Crystal record: TiZrBi (I4/mmm)

This crystal was built from ScZrBi (I4/mmm; itself a constructed crystal) by replacing Sc by Ti.

Structure relaxed by r2SCAN in our DFT code. Relaxed separately: the hybrid HSE06 (our DFT code), PBEsol (our DFT code) and the machine-learned potential PET-OMAD-S.

Computing times, on virtual CPUs of a shared AMD EPYC server
Method | k-points | One run
r2SCAN (our DFT code) | 10×10×10 | 65 s on 1 CPU
PBEsol (our DFT code) | 10×10×10 | 38 s on 1 CPU
r2SCAN+SOC (our DFT code) | 10×10×10 | 1.8 min on 2 CPUs
TM (VASP) | 10×10×10 | not given
HSE06 (our DFT code) | 8×8×8 | 45 s on 8 CPUs
PET-OMAD-S | n/a | under 1 s on 1 CPU
One run is the wall time to compute the 6-atom cell from scratch, at fixed geometry with those k-points, plus any analysis of its bands, orbitals and charges, which differs between methods.

HSE06 tends to make a metal's bands too wide and its moments too large, so a GGA is often nearer to measurement. The density of states is a broadened average over interpolated bands, and can be 20% or more from the value at the Fermi level itself.

The crystal is tetragonal (I4/mmm). Its primitive cell in extended XYZ format, in Å:
6
Lattice="0 -4.2023 0 -4.2023 0 0 2.1011 -2.1011 -7.591" pbc="T T T"
Ti -2.101 -2.101 -5.166
Ti 0 -4.202 -2.425
Zr 0 -2.101 0
Zr -2.101 0 0
Bi -2.101 -2.101 -2.299
Bi 0 -4.202 -5.292

Property | r2SCAN | HSE06 | PBEsol | PET-OMAD-S
Formation energy (eV/atom) | −0.233 | −0.217 | −0.231 | −0.231
Volume per atom (Å³) | 22.34 | 22.02 | 21.55 | 21.68
Bulk modulus (GPa) | n/a | n/a | 95 | 91
Density of states at E_F (states/eV per atom) | 1.05 | 0.76 | 1.11 | n/a
Shear modulus (GPa) | n/a | n/a | 18 | 35
Highest phonon at Γ (cm⁻¹) | 242 | 256 | 239 | 232

It has no band gap in r2SCAN, and the states at the Fermi level are mainly Ti d and Zr d. It has none in HSE06 either.

At 0 K, r2SCAN finds no imaginary vibration at the zone centre, though HSE06 finds almost no stiffness against one strain.